Relaxed structures: Fm-3m Cu(100) on P4/nmm CaHBr(001)

9 cells of Cu(100) on 4 of CaHBr(001), with [01-1] along [100]; the film is strained by +1.4% and +1.4% in the plane and −2.1% along its normal. The learned potential PET-MAD placed the film on the substrate, for up to three pairs of terminations. DFT then relaxed up to 6 Å on each side of the interface, with the rest of the substrate held and the rest of the film rigid, and the same atoms of each slab alone.

The interface (Br24Ca24Cu63H24), relaxed in r2SCAN+rVV10:
135
Lattice="7.681 0 0 0 7.681 0 0 0 48" pbc="T T F"
Br 1.919 0.004 7.008
Br 5.759 0.004 7.008
Br 1.919 3.845 7.008
Br 5.759 3.845 7.008
Ca 3.839 1.923 8.365
Ca 7.68 1.923 8.365
Ca 3.839 5.763 8.365
Ca 7.68 5.763 8.365
H -0.001 0.002 9.652
H 3.84 0.002 9.652
H 1.914 1.922 9.651
H 5.754 1.922 9.651
H -0.001 3.843 9.652
H 3.84 3.843 9.652
H 1.914 5.762 9.651
H 5.754 5.762 9.651
Ca 1.914 0.002 10.945
Ca 5.755 0.002 10.945
Ca 1.914 3.843 10.945
Ca 5.755 3.843 10.945
Br 0 1.92 12.245
Br 3.841 1.92 12.245
Br 0 5.761 12.245
Br 3.841 5.761 12.245
Br 1.92 0 14.917
Br 5.761 0 14.917
Br 1.92 3.841 14.917
Br 5.761 3.841 14.917
Ca 0 1.92 16.228
Ca 3.841 1.92 16.228
Ca 0 5.761 16.228
Ca 3.841 5.761 16.228
H 0 0 17.521
H 3.841 0 17.521
H 1.92 1.92 17.521
H 5.761 1.92 17.521
H 0 3.841 17.521
H 3.841 3.841 17.521
H 1.92 5.761 17.521
H 5.761 5.761 17.521
Ca 1.92 0 18.814
Ca 5.761 0 18.814
Ca 1.92 3.841 18.814
Ca 5.761 3.841 18.814
Br 0 1.92 20.125
Br 3.841 1.92 20.125
Br 0 5.761 20.125
Br 3.841 5.761 20.125
Br 1.92 0 22.797
Br 5.761 0 22.797
Br 1.92 3.841 22.797
Br 5.761 3.841 22.797
Ca 0 1.919 24.085
Ca 3.839 1.919 24.085
Ca 0 5.761 24.085
Ca 3.839 5.761 24.085
H 0.003 0 25.376
H 3.836 -0.001 25.376
H 1.919 1.916 25.376
H 5.76 1.917 25.361
H 0.002 3.84 25.361
H 3.836 3.84 25.362
H 1.919 5.764 25.376
H 5.76 5.764 25.362
Ca 1.919 -0.001 26.646
Ca 5.76 0 26.633
Ca 1.919 3.84 26.632
Ca 5.76 3.84 26.622
Br 3.853 1.934 27.937
Br 7.665 1.934 27.936
Br 3.853 5.746 27.936
Br 7.665 5.746 27.935
Cu 4.439 2.509 30.706
Cu 7.005 2.51 30.711
Cu 4.44 5.076 30.712
Cu 7.005 5.075 30.716
Cu 1.881 2.516 30.776
Cu 1.882 5.068 30.779
Cu 1.882 7.633 30.808
Cu 4.446 7.633 30.777
Cu 6.998 7.633 30.779
Cu 5.721 1.248 32.443
Cu 0.587 3.792 32.445
Cu 3.177 3.792 32.443
Cu 5.721 3.791 32.408
Cu 5.722 6.339 32.445
Cu 0.592 1.241 32.463
Cu 3.171 1.242 32.462
Cu 0.593 6.344 32.466
Cu 3.171 6.344 32.464
Cu 1.882 2.518 34.204
Cu 4.448 2.519 34.206
Cu 6.995 2.519 34.206
Cu 1.882 5.066 34.204
Cu 4.449 5.065 34.206
Cu 6.995 5.065 34.206
Cu 1.882 7.633 34.206
Cu 4.448 7.633 34.204
Cu 6.996 7.633 34.204
Cu 0.601 1.232 35.973
Cu 3.162 1.232 35.973
Cu 5.722 1.232 35.973
Cu 0.601 3.792 35.973
Cu 3.162 3.792 35.973
Cu 5.722 3.792 35.973
Cu 0.601 6.353 35.973
Cu 3.162 6.353 35.973
Cu 5.722 6.353 35.973
Cu 1.882 2.513 37.688
Cu 4.442 2.513 37.688
Cu 7.003 2.513 37.688
Cu 1.882 5.073 37.688
Cu 4.442 5.073 37.688
Cu 7.003 5.073 37.688
Cu 1.882 7.633 37.688
Cu 4.442 7.633 37.688
Cu 7.003 7.633 37.688
Cu 0.601 1.23 39.433
Cu 3.161 1.23 39.433
Cu 5.721 1.23 39.433
Cu 0.601 3.791 39.433
Cu 3.161 3.791 39.433
Cu 5.721 3.791 39.433
Cu 0.601 6.351 39.433
Cu 3.161 6.351 39.433
Cu 5.721 6.351 39.433
Cu 1.881 2.511 41.114
Cu 4.442 2.511 41.114
Cu 7.002 2.511 41.114
Cu 1.881 5.071 41.114
Cu 4.442 5.071 41.114
Cu 7.002 5.071 41.114
Cu 1.881 7.631 41.114
Cu 4.442 7.631 41.114
Cu 7.002 7.631 41.114

The strained slab of Fm-3m Cu(100) alone (Cu63), relaxed in r2SCAN+rVV10:
63
Lattice="7.681 0 0 0 7.681 0 0 0 24" pbc="T T F"
Cu 1.882 2.508 6.791
Cu 4.442 2.508 6.791
Cu 7.002 2.508 6.791
Cu 1.882 5.068 6.791
Cu 4.442 5.068 6.791
Cu 7.002 5.068 6.791
Cu 1.882 7.629 6.791
Cu 4.442 7.629 6.791
Cu 7.002 7.629 6.791
Cu 0.601 1.228 8.485
Cu 3.162 1.228 8.484
Cu 5.722 1.228 8.485
Cu 0.601 3.788 8.484
Cu 3.162 3.788 8.484
Cu 5.722 3.788 8.484
Cu 0.601 6.348 8.484
Cu 3.162 6.348 8.484
Cu 5.722 6.348 8.484
Cu 1.882 2.508 10.236
Cu 4.442 2.508 10.236
Cu 7.002 2.508 10.236
Cu 1.882 5.068 10.236
Cu 4.442 5.068 10.236
Cu 7.002 5.068 10.236
Cu 1.882 7.629 10.236
Cu 4.442 7.629 10.236
Cu 7.002 7.629 10.237
Cu 0.601 1.228 12.001
Cu 3.162 1.228 12.001
Cu 5.722 1.228 12.001
Cu 0.601 3.788 12.001
Cu 3.162 3.788 12.001
Cu 5.722 3.788 12.001
Cu 0.601 6.348 12.001
Cu 3.162 6.348 12.001
Cu 5.722 6.348 12.001
Cu 1.882 2.509 13.715
Cu 4.442 2.509 13.715
Cu 7.003 2.509 13.715
Cu 1.882 5.069 13.715
Cu 4.442 5.069 13.715
Cu 7.003 5.069 13.715
Cu 1.882 7.629 13.715
Cu 4.442 7.629 13.715
Cu 7.003 7.629 13.715
Cu 0.601 1.226 15.46
Cu 3.161 1.226 15.46
Cu 5.721 1.226 15.46
Cu 0.601 3.787 15.46
Cu 3.161 3.787 15.46
Cu 5.721 3.787 15.46
Cu 0.601 6.347 15.46
Cu 3.161 6.347 15.46
Cu 5.721 6.347 15.46
Cu 1.881 2.507 17.142
Cu 4.442 2.507 17.142
Cu 7.002 2.507 17.142
Cu 1.881 5.067 17.142
Cu 4.442 5.067 17.142
Cu 7.002 5.067 17.142
Cu 1.881 7.627 17.142
Cu 4.442 7.627 17.142
Cu 7.002 7.627 17.142
